Relaxed point defects in LaZr3N5 (C2/m)

Each is one defect in a periodic cell, named by the atoms that it adds and removes. Nearby atoms may have rearranged, and its site needn't be the most stable one. Unless it was free, the lattice is the bulk crystal's, which may come from another functional.

La in place of one N atom (La11N49Zr30, charge +6), relaxed in r2SCAN:
90
Lattice="5.4045 8.1799 -0.0009 5.4045 -8.1799 -0.0009 -5.1221 0 -13.8469" pbc="T T T"
N 0.293 -4.908 -13.835
N 0.291 -1.6 -13.805
N 0.285 8.169 -13.844
Zr 1.824 0.106 -13.67
Zr 1.753 -3.364 -13.283
Zr -3.772 -1.66 -13.276
Zr -3.673 1.599 -13.213
Zr 1.76 3.221 -13.127
N -2.306 -3.302 -12.664
N 3.067 -1.576 -12.661
N -2.264 0.007 -12.673
N 3.078 1.547 -12.708
N -2.246 3.256 -12.644
La -1.441 -1.739 -11.267
La -1.073 1.67 -11.274
La -0.795 -4.883 -11.179
La 1.525 -1.002 -11.182
La 4.657 0.039 -11.238
La -0.852 4.913 -11.209
N 0.938 -6.52 -11.061
N 0.828 3.16 -11.071
N 1.009 6.522 -11.071
N 0.923 -3.095 -10.981
N 3.155 -4.929 -9.457
N -2.252 -0.022 -9.463
N 3.115 4.872 -9.452
N 3.077 -1.593 -9.437
N 3.128 1.57 -9.42
Zr 1.723 3.223 -9.277
Zr 1.756 -6.588 -9.215
Zr 1.687 6.526 -9.166
Zr 1.778 -3.366 -9.07
Zr 1.918 0.074 -8.599
N 0.311 -4.905 -8.269
N 5.718 -0.01 -8.25
N 0.275 4.91 -8.272
N 0.343 -1.594 -8.172
N 0.353 1.602 -8.197
Zr 4.275 -4.952 -7.693
Zr -1.138 -0.023 -7.705
Zr 4.359 1.703 -7.66
Zr 4.236 4.92 -7.707
Zr 4.336 -1.716 -7.639
N 2.85 -3.305 -6.954
N 2.855 -6.552 -6.924
N 2.875 0.026 -6.854
N 2.871 3.299 -6.889
N 2.853 6.531 -6.928
Zr 1.441 -4.926 -6.102
Zr 6.827 -0.004 -6.143
Zr 1.444 4.897 -6.124
Zr 1.35 -1.686 -6.019
Zr 1.388 1.701 -6.005
N 5.395 -4.909 -5.577
N 5.376 -1.643 -5.612
N 5.393 1.64 -5.602
N 5.395 4.902 -5.566
N -0.014 -0.004 -5.525
Zr 3.946 -6.57 -4.594
Zr 3.96 -3.29 -4.594
Zr 3.957 -0.002 -4.594
Zr 3.952 3.296 -4.612
Zr 3.932 6.554 -4.595
N 2.55 -4.912 -4.383
N 2.566 -1.64 -4.369
N 7.945 -0.005 -4.402
N 2.536 4.918 -4.381
N 2.567 1.639 -4.349
N 4.822 -6.531 -2.786
N 4.785 -3.281 -2.778
La 6.538 -1.664 -2.763
N 4.824 -0.005 -2.796
La 6.542 1.677 -2.775
N 4.778 3.287 -2.784
N 4.807 6.531 -2.779
La 1.186 -3.288 -2.676
La 1.174 -0.002 -2.692
La 1.193 3.271 -2.682
N 8.016 0.028 -1.423
N 7.947 -3.279 -1.197
N 2.538 -1.647 -1.21
N 2.542 1.625 -1.204
N 7.979 3.281 -1.178
Zr 3.99 -6.464 -0.804
Zr 3.961 3.223 -0.76
Zr 3.975 6.478 -0.837
Zr 3.91 -3.26 -0.743
Zr 3.906 -0.023 -0.743
N 5.416 1.64 -0.079
N 5.371 4.935 -0.026

La in place of one N atom (La11N49Zr30, charge +3, atomic moments summing to 0.7 μB), loosely relaxed in r2SCAN:
90
Lattice="5.4045 8.1799 -0.0009 5.4045 -8.1799 -0.0009 -5.1221 0 -13.8469" pbc="T T T"
N 5.677 -0.001 -13.83
Zr -3.673 -1.64 -13.19
Zr 1.763 -0.004 -13.187
Zr -3.674 1.633 -13.188
Zr 1.768 -3.266 -13.133
Zr 1.77 3.256 -13.134
N -2.267 -3.267 -12.68
N -2.278 0.001 -12.686
N -2.264 3.267 -12.679
N 3.153 -1.631 -12.635
N 3.154 1.631 -12.633
La -0.958 -1.666 -11.304
La -0.959 1.661 -11.3
La -0.866 -4.908 -11.217
N 0.795 -0.003 -11.204
La 4.54 -0.004 -11.183
La -0.869 4.903 -11.207
N 0.913 -6.546 -11.092
N 0.914 6.54 -11.095
N 0.89 -3.244 -11.045
N 0.893 3.236 -11.044
N 3.163 -4.908 -9.514
N -2.188 -0.004 -9.47
Zr 1.591 -0.006 -9.488
N 3.16 4.903 -9.511
N 3.126 -1.539 -9.351
Zr 1.8 -6.578 -9.319
N 3.121 1.532 -9.339
Zr 1.797 6.573 -9.319
Zr 1.711 -3.26 -9.236
Zr 1.712 3.254 -9.235
N 0.341 -4.87 -8.333
N 5.741 0 -8.291
N 0.337 4.871 -8.335
N 0.442 -1.608 -8.15
N 0.442 1.604 -8.142
Zr 4.474 -1.84 -7.818
Zr 4.482 1.836 -7.818
Zr 4.144 -4.936 -7.747
Zr 4.148 4.938 -7.746
Zr -1.096 0.002 -7.627
N 2.86 -6.557 -6.929
N 2.813 -3.398 -6.946
N 2.815 3.397 -6.937
N 2.86 6.558 -6.927
La 2.507 0.009 -6.704
Zr 6.845 0.004 -6.198
Zr 1.475 -5.054 -6.095
Zr 1.193 -2.109 -6.085
Zr 1.185 2.124 -6.075
Zr 1.48 5.063 -6.091
N 5.294 -1.572 -5.653
N 5.289 1.569 -5.664
N -0.022 0.001 -5.594
N 5.245 -4.735 -5.507
N 5.247 4.748 -5.507
Zr 3.941 -3.241 -4.601
N 2.547 -1.487 -4.607
N 2.542 1.493 -4.604
Zr 3.942 3.245 -4.612
Zr 3.91 6.567 -4.552
Zr 3.902 -6.563 -4.545
Zr 4.2 -0.002 -4.394
N 7.906 0.003 -4.378
N 2.497 -4.912 -4.343
N 2.496 4.918 -4.34
N 4.79 -6.543 -2.773
N 4.766 -3.223 -2.799
La 1.173 0.001 -2.756
N 4.762 3.223 -2.805
N 4.789 6.546 -2.775
N 4.917 -0.001 -2.653
La 6.53 -4.889 -2.597
La 6.658 -1.669 -2.567
La 6.653 1.672 -2.559
La 6.522 4.888 -2.595
N 7.949 -3.268 -1.169
N 2.526 -1.632 -1.237
N 7.967 -0.002 -1.184
N 2.526 1.625 -1.235
N 7.95 3.263 -1.17
Zr 3.918 -3.26 -0.716
Zr 9.357 -1.634 -0.671
Zr 3.902 -0.001 -0.682
Zr 9.356 1.637 -0.67
Zr 3.919 3.264 -0.716
N 5.408 -4.91 -0.022
N 5.401 -1.651 -0.001
N 5.4 1.648 -0.003
N 5.407 4.908 -0.022

La in place of one Zr atom (La11N50Zr29, charge -1), loosely relaxed in r2SCAN:
90
Lattice="5.4045 8.1799 -0.0009 5.4045 -8.1799 -0.0009 -5.1221 0 -13.8469" pbc="T T T"
N 5.657 0 -13.817
Zr -3.669 -1.647 -13.191
Zr 1.699 -0.001 -13.176
Zr -3.67 1.645 -13.19
Zr 1.752 -3.265 -13.143
Zr 1.752 3.259 -13.145
N -2.286 -3.283 -12.69
N 3.119 -1.611 -12.65
N -2.305 0.002 -12.704
N -2.287 3.285 -12.689
N 3.122 1.615 -12.65
N 0.585 -0.001 -11.39
La -0.98 -1.661 -11.252
La 4.619 -0.001 -11.262
La -0.981 1.663 -11.25
La -0.875 -4.897 -11.185
La -0.872 4.896 -11.181
N 0.932 -6.535 -11.058
N 0.932 6.533 -11.059
N 0.91 -3.238 -11.036
N 0.912 3.233 -11.037
N 3.308 -1.832 -9.474
La 1.756 0.003 -9.495
N 3.309 1.832 -9.474
N 3.145 -4.935 -9.443
N -2.249 0 -9.448
N 3.148 4.934 -9.443
Zr 1.743 -6.555 -9.222
Zr 1.757 -3.313 -9.221
Zr 1.759 3.317 -9.221
Zr 1.746 6.556 -9.223
N 0.341 -4.898 -8.213
N 0.268 -1.689 -8.17
N 5.729 -0.001 -8.239
N 0.267 1.693 -8.167
N 0.342 4.901 -8.211
Zr 4.287 -4.913 -7.699
Zr 4.29 -1.65 -7.71
Zr -1.115 0.002 -7.696
Zr 4.29 1.651 -7.71
Zr 4.288 4.918 -7.697
N 2.853 -6.55 -6.895
N 2.85 -3.268 -6.885
N 2.888 0.001 -6.909
N 2.851 3.27 -6.887
N 2.852 6.552 -6.896
Zr 1.426 -4.908 -6.111
Zr 1.429 -1.636 -6.141
Zr 6.841 0.002 -6.108
Zr 1.429 1.639 -6.14
Zr 1.426 4.911 -6.11
N 5.399 -4.899 -5.562
N 5.413 -1.639 -5.559
N -0.002 0.001 -5.569
N 5.412 1.64 -5.559
N 5.398 4.899 -5.561
Zr 3.963 -6.541 -4.585
Zr 3.953 -3.271 -4.604
Zr 3.955 0.001 -4.613
Zr 3.952 3.272 -4.604
Zr 3.962 6.542 -4.587
N 2.557 -4.908 -4.364
N 2.549 -1.63 -4.377
N 7.965 0.002 -4.368
N 2.55 1.634 -4.376
N 2.557 4.912 -4.363
N 4.807 -6.544 -2.775
N 4.783 -3.283 -2.786
N 4.782 0.004 -2.79
N 4.783 3.29 -2.785
N 4.807 6.549 -2.776
La 6.575 -4.904 -2.665
La 6.554 -1.635 -2.658
La 1.174 0.002 -2.689
La 6.555 1.639 -2.657
La 6.576 4.905 -2.665
N 7.934 -3.254 -1.196
N 2.515 -1.64 -1.218
N 7.95 -0.002 -1.234
N 2.515 1.639 -1.217
N 7.934 3.252 -1.197
Zr 3.937 -3.277 -0.723
Zr 9.307 -1.627 -0.715
Zr 3.905 0.002 -0.731
Zr 9.306 1.633 -0.715
Zr 3.938 3.284 -0.722
N 5.385 -1.665 -0.088
N 5.386 1.667 -0.089
N 5.388 -4.905 -0.01
N 5.39 4.905 -0.007

Zr in place of one N atom (La10N49Zr31, charge +1), relaxed in r2SCAN:
90
Lattice="5.4045 8.1799 -0.0009 5.4045 -8.1799 -0.0009 -5.1221 0 -13.8469" pbc="T T T"
N 5.685 -0.001 -13.812
Zr -3.67 -1.646 -13.207
Zr 1.764 -0.005 -13.224
Zr -3.67 1.638 -13.208
Zr 1.772 -3.257 -13.141
Zr 1.772 3.249 -13.14
N -2.263 -3.281 -12.667
N 3.136 -1.62 -12.661
N -2.267 0.001 -12.699
N 3.137 1.623 -12.66
N -2.264 3.282 -12.666
La -0.993 -1.659 -11.292
La 4.628 -0.002 -11.284
La -0.992 1.655 -11.293
La -0.863 -4.914 -11.195
N 0.778 -0.003 -11.243
La -0.86 4.911 -11.197
N 0.951 -6.533 -11.082
N 0.951 6.528 -11.081
N 0.883 -3.227 -11.024
N 0.885 3.223 -11.022
Zr 1.777 -0.009 -9.638
N 3.185 -4.906 -9.485
N 3.186 -1.618 -9.499
N -2.21 -0.001 -9.496
N 3.181 1.605 -9.491
N 3.185 4.902 -9.486
Zr 1.734 -6.553 -9.256
Zr 1.733 6.547 -9.253
Zr 1.75 -3.299 -9.238
Zr 1.748 3.291 -9.235
N 0.346 -4.918 -8.289
N 5.729 0.001 -8.275
N 0.349 4.919 -8.285
N 0.534 -1.526 -8.065
N 0.532 1.533 -8.064
Zr 4.307 -1.702 -7.752
Zr 4.313 1.697 -7.75
Zr 4.219 -4.886 -7.702
Zr -1.296 -0.002 -7.665
Zr 4.222 4.881 -7.706
N 2.891 -3.412 -6.95
N 2.862 -6.579 -6.935
Zr 1.546 0.008 -6.948
N 2.895 3.417 -6.946
N 2.86 6.579 -6.937
Zr 1.461 -5.093 -6.118
Zr 6.803 0.002 -6.137
Zr 1.461 5.1 -6.121
Zr 1.385 -2.22 -5.993
Zr 1.39 2.23 -5.991
N 5.318 -1.602 -5.558
N 5.318 1.605 -5.561
N 5.27 -4.718 -5.511
N -0.063 -0.007 -5.522
N 5.274 4.718 -5.508
Zr 3.948 -6.559 -4.557
Zr 4.004 -3.262 -4.564
Zr 4.03 0.002 -4.628
Zr 4.004 3.267 -4.562
Zr 3.948 6.561 -4.557
N 2.512 -4.916 -4.352
N 2.488 -1.594 -4.433
N 7.935 0.001 -4.367
N 2.487 1.599 -4.43
N 2.511 4.916 -4.352
N 4.808 -6.538 -2.769
N 4.795 0.002 -2.794
N 4.808 6.541 -2.768
N 4.797 -3.268 -2.748
La 1.193 0.001 -2.733
N 4.799 3.272 -2.747
La 6.587 -4.887 -2.593
La 6.573 -1.635 -2.645
La 6.573 1.635 -2.644
La 6.588 4.889 -2.595
N 7.952 -3.261 -1.174
N 2.538 -1.645 -1.215
N 7.964 -0.001 -1.219
N 2.537 1.642 -1.216
N 7.952 3.256 -1.173
Zr 3.954 -3.27 -0.7
Zr 9.339 -1.641 -0.724
Zr 3.916 0.001 -0.734
Zr 9.339 1.644 -0.723
Zr 3.955 3.274 -0.7
N 5.409 -4.911 -0.005
N 5.397 -1.646 -0.033
N 5.398 1.646 -0.032
N 5.409 4.911 -0.004

Zr in place of one N atom (La10N49Zr31, charge +3), loosely relaxed in r2SCAN:
90
Lattice="5.4045 8.1799 -0.0009 5.4045 -8.1799 -0.0009 -5.1221 0 -13.8469" pbc="T T T"
N 0.289 -1.625 -13.844
N -5.008 -0.003 -13.809
N 0.285 1.624 -13.838
Zr 1.653 -6.319 -13.41
Zr 1.652 6.327 -13.414
Zr 1.801 -3.209 -13.192
Zr 1.712 0.005 -13.195
Zr 1.799 3.217 -13.197
N -2.251 -3.287 -12.704
N 3.172 -1.636 -12.681
N 3.173 1.638 -12.682
N -2.254 3.287 -12.704
Zr -3.221 0.001 -11.308
La 4.478 -3.258 -11.161
La -0.717 -1.745 -11.205
La 4.308 -0.001 -11.21
La -0.706 1.742 -11.211
La 4.47 3.253 -11.158
N 0.924 -3.304 -11.068
N 0.956 -0.002 -11.092
N 0.931 3.302 -11.066
N 0.998 -6.623 -11.039
N 0.997 6.628 -11.036
N 3.174 -4.882 -9.459
N 3.186 -1.632 -9.486
N -2.231 0.004 -9.535
N 3.186 1.63 -9.484
N 3.174 4.885 -9.458
Zr 1.732 -3.24 -9.204
Zr 1.701 -0.001 -9.208
Zr 1.733 3.239 -9.2
Zr 1.715 -6.412 -8.986
Zr 1.715 6.415 -8.986
N 0.343 -4.902 -8.278
N 0.335 -1.629 -8.303
N 0.335 1.629 -8.304
N 0.344 4.903 -8.283
N 5.752 0.002 -8.198
Zr 4.268 -4.886 -7.7
Zr 4.239 -1.611 -7.689
Zr -1.117 0.002 -7.686
Zr 4.239 1.613 -7.69
Zr 4.267 4.891 -7.7
N 2.826 -6.546 -6.995
N 2.825 6.549 -6.995
N 2.836 -3.261 -6.924
N 2.842 0.001 -6.92
N 2.837 3.264 -6.923
Zr 1.446 -1.632 -6.151
Zr 1.446 1.632 -6.15
Zr 1.43 -4.87 -6.109
Zr 6.802 0.001 -6.123
Zr 1.43 4.87 -6.108
N 5.361 -4.899 -5.577
N 5.356 -1.633 -5.553
N -0.074 0.001 -5.628
N 5.356 1.637 -5.552
N 5.361 4.902 -5.576
Zr 3.985 -6.549 -4.639
Zr 3.971 -3.26 -4.641
Zr 3.945 0.001 -4.639
Zr 3.972 3.263 -4.638
Zr 3.985 6.551 -4.637
N 2.532 -4.918 -4.391
N 2.52 -1.626 -4.386
N 7.939 0.001 -4.393
N 2.52 1.631 -4.386
N 2.531 4.921 -4.391
N 4.811 -6.545 -2.819
La 1.174 -3.289 -2.754
N 4.798 -3.256 -2.809
N 4.79 0.003 -2.775
N 4.8 3.263 -2.806
N 4.812 6.55 -2.817
La 6.59 -1.638 -2.737
La 1.179 0.001 -2.712
La 6.591 1.639 -2.742
La 1.169 3.29 -2.75
N 7.99 -3.238 -1.225
N 2.568 -1.62 -1.222
N 7.977 0.002 -1.223
N 2.569 1.622 -1.22
N 7.987 3.241 -1.227
Zr 3.996 0.002 -0.858
Zr 3.963 -3.268 -0.77
Zr 9.296 -1.625 -0.801
Zr 9.296 1.629 -0.8
Zr 3.96 3.273 -0.771
N 5.453 -4.858 -0.113
N 5.454 4.855 -0.106

Zr in place of one N atom (La10N49Zr31, charge +5), loosely relaxed in r2SCAN:
90
Lattice="5.4045 8.1799 -0.0009 5.4045 -8.1799 -0.0009 -5.1221 0 -13.8469" pbc="T T T"
N 0.246 -1.599 -13.781
N 0.245 1.601 -13.782
N -4.994 -0.001 -13.75
Zr 1.586 -6.245 -13.35
Zr 1.585 6.247 -13.351
Zr 1.814 -3.183 -13.167
Zr 1.721 -0.001 -13.173
Zr 1.813 3.183 -13.169
N -2.301 -3.295 -12.668
N 3.157 -1.635 -12.662
N 3.157 1.636 -12.662
N -2.301 3.297 -12.668
Zr -3.212 0.003 -11.379
La -0.655 -1.753 -11.168
La 4.31 -0.003 -11.172
La -0.647 1.747 -11.167
La 4.453 -3.26 -11.099
N 0.966 -0.004 -11.057
La 4.443 3.253 -11.095
N 1.01 -6.66 -11.042
N 0.907 -3.312 -11.034
N 0.915 3.304 -11.034
N 1.011 6.665 -11.043
N -2.263 0.001 -9.595
N 3.189 -1.64 -9.467
N 3.189 1.635 -9.466
N 3.176 -4.884 -9.444
N 3.176 4.883 -9.444
Zr 1.736 -3.248 -9.154
Zr 1.717 -0.001 -9.164
Zr 1.734 3.247 -9.15
Zr 1.732 -6.425 -8.984
Zr 1.731 6.425 -8.983
N 0.346 -4.912 -8.267
N 0.331 -1.63 -8.293
N 0.331 1.627 -8.297
N 0.346 4.911 -8.271
N 5.755 0.001 -8.195
Zr 4.267 -4.89 -7.678
Zr 4.251 -1.618 -7.672
Zr -1.111 0.001 -7.667
Zr 4.251 1.616 -7.672
Zr 4.267 4.892 -7.68
N 2.824 -6.554 -6.994
N 2.824 6.553 -6.996
N 2.829 -3.26 -6.912
N 2.843 0 -6.897
N 2.83 3.261 -6.912
Zr 1.421 -4.875 -6.097
Zr 1.442 -1.637 -6.133
Zr 6.8 0 -6.118
Zr 1.442 1.634 -6.131
Zr 1.42 4.873 -6.096
N 5.356 -4.898 -5.558
N -0.086 0.001 -5.64
N 5.355 4.898 -5.557
N 5.349 -1.635 -5.54
N 5.349 1.635 -5.54
Zr 3.98 -6.549 -4.632
Zr 3.96 -3.259 -4.618
Zr 3.926 0 -4.65
Zr 3.962 3.259 -4.618
Zr 3.981 6.548 -4.632
N 2.529 -4.92 -4.38
N 2.51 -1.624 -4.362
N 7.935 0 -4.385
N 2.509 1.626 -4.361
N 2.528 4.922 -4.38
N 4.799 -6.548 -2.799
N 4.781 -3.245 -2.77
La 6.611 -1.648 -2.751
N 4.806 0.001 -2.78
La 6.611 1.648 -2.754
N 4.782 3.25 -2.77
N 4.799 6.552 -2.799
La 6.55 -4.888 -2.741
La 1.165 0 -2.662
La 6.55 4.888 -2.744
N 7.971 -3.24 -1.201
N 7.964 0.001 -1.204
N 7.971 3.24 -1.203
N 2.561 -1.585 -1.124
N 2.561 1.586 -1.125
Zr 4.047 0 -0.93
Zr 9.286 -1.627 -0.799
Zr 9.287 1.625 -0.798
Zr 3.943 -3.257 -0.75
Zr 3.944 3.256 -0.749
N 5.416 -4.853 -0.106
N 5.414 4.853 -0.103

Zr in place of one N atom (La10N49Zr31, charge +7), relaxed in r2SCAN:
90
Lattice="5.4045 8.1799 -0.0009 5.4045 -8.1799 -0.0009 -5.1221 0 -13.8469" pbc="T T T"
N 0.247 -1.597 -13.783
N 0.247 1.599 -13.784
N -4.993 -0.001 -13.738
Zr 1.588 -6.243 -13.348
Zr 1.586 6.244 -13.349
Zr 1.813 -3.183 -13.172
Zr 1.717 -0.001 -13.184
Zr 1.812 3.182 -13.175
N -2.295 -3.298 -12.666
N 3.163 -1.636 -12.662
N 3.163 1.638 -12.663
N -2.295 3.301 -12.666
Zr -3.216 0.003 -11.392
La -0.647 -1.75 -11.185
La 4.316 -0.003 -11.216
La -0.639 1.745 -11.184
La 4.47 -3.261 -11.138
N 0.965 -0.004 -11.057
La 4.461 3.255 -11.136
N 1.017 -6.661 -11.042
N 0.907 -3.313 -11.034
N 0.915 3.306 -11.033
N 1.017 6.666 -11.042
N -2.292 0 -9.578
N 3.163 -1.635 -9.458
N 3.162 1.631 -9.457
N 3.152 -4.879 -9.436
N 3.152 4.88 -9.437
Zr 1.761 -3.24 -9.173
Zr 1.744 -0.001 -9.183
Zr 1.762 3.239 -9.169
Zr 1.765 -6.415 -9.001
Zr 1.765 6.416 -9
N 0.303 -1.632 -8.275
N 0.303 1.633 -8.276
N 0.324 4.921 -8.25
N 0.324 -4.92 -8.248
N 5.709 0.001 -8.173
Zr 4.279 -4.891 -7.677
Zr 4.262 -1.617 -7.677
Zr -1.107 -0.001 -7.674
Zr 4.262 1.616 -7.677
Zr 4.279 4.891 -7.677
N 2.837 -6.548 -7.006
N 2.837 6.548 -7.006
N 2.839 -3.258 -6.915
N 2.853 -0.001 -6.901
N 2.839 3.257 -6.915
Zr 1.395 -4.88 -6.086
Zr 1.416 -1.637 -6.122
Zr 6.773 0 -6.107
Zr 1.416 1.636 -6.122
Zr 1.395 4.88 -6.086
N -0.049 0 -5.652
N 5.388 -4.903 -5.582
N 5.384 -1.638 -5.554
N 5.384 1.637 -5.554
N 5.388 4.903 -5.583
Zr 3.958 -6.551 -4.612
Zr 3.934 -3.259 -4.599
Zr 3.903 -0.001 -4.63
Zr 3.935 3.257 -4.599
Zr 3.958 6.549 -4.612
N 2.549 -4.922 -4.388
N 2.527 -1.625 -4.369
N 7.957 0.001 -4.398
N 2.527 1.627 -4.369
N 2.548 4.923 -4.388
N 4.801 -6.547 -2.798
N 4.781 -3.246 -2.771
N 4.803 0.001 -2.781
N 4.782 3.251 -2.771
N 4.801 6.551 -2.797
La 6.538 -4.885 -2.717
La 6.6 -1.649 -2.731
La 6.6 1.647 -2.734
La 6.539 4.884 -2.72
La 1.155 -0.001 -2.636
N 7.967 -3.239 -1.201
N 7.96 0 -1.206
N 7.968 3.24 -1.203
N 2.559 -1.587 -1.12
N 2.559 1.587 -1.121
Zr 4.041 0 -0.929
Zr 9.285 -1.628 -0.795
Zr 9.285 1.626 -0.795
Zr 3.94 -3.256 -0.744
Zr 3.94 3.255 -0.744
N 5.414 -4.853 -0.1
N 5.412 4.853 -0.098

Zr in place of one N atom (La10N49Zr31, charge +4, atomic moments summing to 0.4 μB), loosely relaxed in r2SCAN:
90
Lattice="5.4045 8.1799 -0.0009 5.4045 -8.1799 -0.0009 -5.1221 0 -13.8469" pbc="T T T"
N 0.27 -1.609 -13.826
N -5 -0.001 -13.787
N 0.269 1.612 -13.822
Zr 1.627 -6.278 -13.393
Zr 1.628 6.282 -13.394
Zr 1.814 -3.192 -13.182
Zr 1.717 0.001 -13.193
Zr 1.813 3.195 -13.185
N -2.276 -3.287 -12.695
N 3.164 -1.633 -12.679
N 3.164 1.637 -12.681
N -2.277 3.29 -12.696
Zr -3.22 0.002 -11.356
La -0.69 -1.747 -11.198
La 4.311 -0.001 -11.196
La -0.68 1.745 -11.2
N 0.92 -3.308 -11.062
La 4.477 -3.256 -11.139
N 0.956 -0.002 -11.081
N 0.927 3.306 -11.061
La 4.469 3.253 -11.136
N 1.004 -6.64 -11.049
N 1.003 6.646 -11.048
N -2.253 0.003 -9.581
N 3.179 -4.885 -9.464
N 3.191 -1.635 -9.487
N 3.192 1.633 -9.486
N 3.18 4.888 -9.464
Zr 1.738 -3.242 -9.193
Zr 1.711 0.001 -9.195
Zr 1.737 3.244 -9.189
Zr 1.726 -6.416 -8.996
Zr 1.725 6.419 -8.994
N 0.349 -4.906 -8.286
N 0.333 -1.628 -8.314
N 0.333 1.628 -8.316
N 0.349 4.907 -8.289
N 5.756 0.002 -8.206
Zr 4.27 -4.887 -7.701
Zr 4.246 -1.614 -7.69
Zr -1.114 0.003 -7.687
Zr 4.246 1.615 -7.69
Zr 4.27 4.891 -7.702
N 2.827 -6.55 -7.005
N 2.826 6.552 -7.006
N 2.836 -3.26 -6.928
N 2.845 0.002 -6.919
N 2.836 3.263 -6.927
Zr 1.448 -1.634 -6.153
Zr 1.447 1.634 -6.151
Zr 1.43 -4.871 -6.112
Zr 6.804 0.001 -6.128
Zr 1.429 4.872 -6.11
N 5.361 -4.898 -5.579
N 5.354 -1.633 -5.554
N -0.079 0.002 -5.647
N 5.354 1.636 -5.554
N 5.361 4.901 -5.578
Zr 3.986 -6.549 -4.645
Zr 3.972 -3.26 -4.638
Zr 3.939 0.001 -4.649
Zr 3.974 3.262 -4.637
Zr 3.987 6.551 -4.644
N 2.535 -4.92 -4.395
N 2.518 -1.625 -4.385
N 7.94 0.001 -4.396
N 2.518 1.63 -4.385
N 2.535 4.924 -4.395
N 4.809 -6.547 -2.817
La 1.166 -3.29 -2.762
N 4.795 -3.251 -2.797
N 4.795 0.003 -2.778
La 6.603 1.644 -2.752
La 1.163 3.292 -2.76
N 4.797 3.258 -2.796
N 4.809 6.552 -2.815
La 6.603 -1.643 -2.749
La 1.177 0.001 -2.699
N 7.984 -3.241 -1.219
N 2.565 -1.608 -1.188
N 7.973 0.001 -1.219
N 2.566 1.611 -1.187
N 7.983 3.242 -1.221
Zr 4.02 0.001 -0.9
Zr 3.959 -3.265 -0.768
Zr 9.297 -1.624 -0.806
Zr 9.297 1.626 -0.806
Zr 3.959 3.269 -0.769
N 5.436 -4.86 -0.116
N 5.437 4.861 -0.111

Zr in place of one La atom (La9N50Zr31, charge +1), loosely relaxed in r2SCAN:
90
Lattice="5.4045 8.1799 -0.0009 5.4045 -8.1799 -0.0009 -5.1221 0 -13.8469" pbc="T T T"
N 0.319 -1.654 -13.812
N 0.319 1.653 -13.812
N 5.662 0.001 -13.705
Zr 1.723 -3.291 -13.112
Zr -3.579 -1.681 -13.131
Zr 1.8 -0.002 -13.078
Zr -3.577 1.678 -13.129
Zr 1.726 3.283 -13.111
N -2.268 -3.265 -12.632
N 3.294 -1.52 -12.575
N -2.236 0.002 -12.633
N 3.292 1.526 -12.577
N -2.267 3.268 -12.63
Zr 4.768 -0.002 -11.803
La -0.853 -1.652 -11.16
La -0.854 1.652 -11.159
N 0.738 -6.657 -11.085
N 0.911 -3.302 -11.06
La 4.458 -3.221 -11.121
N 0.868 -0.001 -11.068
La 4.457 3.221 -11.119
N 0.915 3.299 -11.059
N 0.74 6.655 -11.087
N 3.094 -4.95 -9.451
N -2.3 -0.001 -9.47
N 3.094 4.949 -9.45
N 3.113 -1.684 -9.423
N 3.113 1.684 -9.42
Zr 1.677 -6.573 -9.272
Zr 1.825 0.001 -9.301
Zr 1.678 6.575 -9.272
Zr 1.709 -3.282 -9.212
Zr 1.708 3.284 -9.21
N 0.268 -4.919 -8.266
N 0.271 -1.644 -8.263
N 0.271 1.646 -8.261
N 0.268 4.921 -8.264
N 5.726 0.001 -8.159
Zr 4.236 -4.921 -7.709
Zr 4.264 -1.633 -7.712
Zr -1.119 -0.001 -7.738
Zr 4.264 1.631 -7.709
Zr 4.237 4.921 -7.709
N 2.835 -6.545 -6.9
N 2.828 -3.287 -6.896
N 2.836 0 -6.921
N 2.83 3.288 -6.895
N 2.834 6.547 -6.9
Zr 1.413 -4.912 -6.104
Zr 1.415 -1.637 -6.126
Zr 6.839 0.001 -6.13
Zr 1.415 1.638 -6.125
Zr 1.413 4.913 -6.104
N 5.382 -4.907 -5.575
N 5.383 -1.641 -5.559
N -0.018 0 -5.589
N 5.382 1.641 -5.558
N 5.382 4.907 -5.576
Zr 3.956 -6.552 -4.582
Zr 3.947 -3.274 -4.594
Zr 3.967 -0.001 -4.603
Zr 3.948 3.274 -4.592
Zr 3.956 6.551 -4.583
N 2.539 -4.918 -4.354
N 2.538 -1.633 -4.374
N 2.538 1.636 -4.373
N 2.539 4.92 -4.353
N 7.966 0.001 -4.348
N 4.837 -6.558 -2.763
N 4.778 -3.274 -2.761
N 4.781 0.003 -2.767
N 4.779 3.279 -2.758
N 4.837 6.562 -2.763
La 1.231 0 -2.676
La 6.585 -4.896 -2.635
La 6.549 -1.627 -2.646
La 6.551 1.627 -2.645
La 6.585 4.897 -2.638
N 2.551 -1.628 -1.163
N 7.959 -0.002 -1.179
N 2.55 1.626 -1.163
N 7.98 -3.241 -1.143
N 7.979 3.241 -1.144
Zr 9.331 -1.663 -0.761
Zr 9.33 1.668 -0.76
Zr 3.955 -3.274 -0.697
Zr 3.948 0.001 -0.667
Zr 3.955 3.28 -0.695
N 5.453 -4.865 -0.022
N 5.451 4.865 -0.015
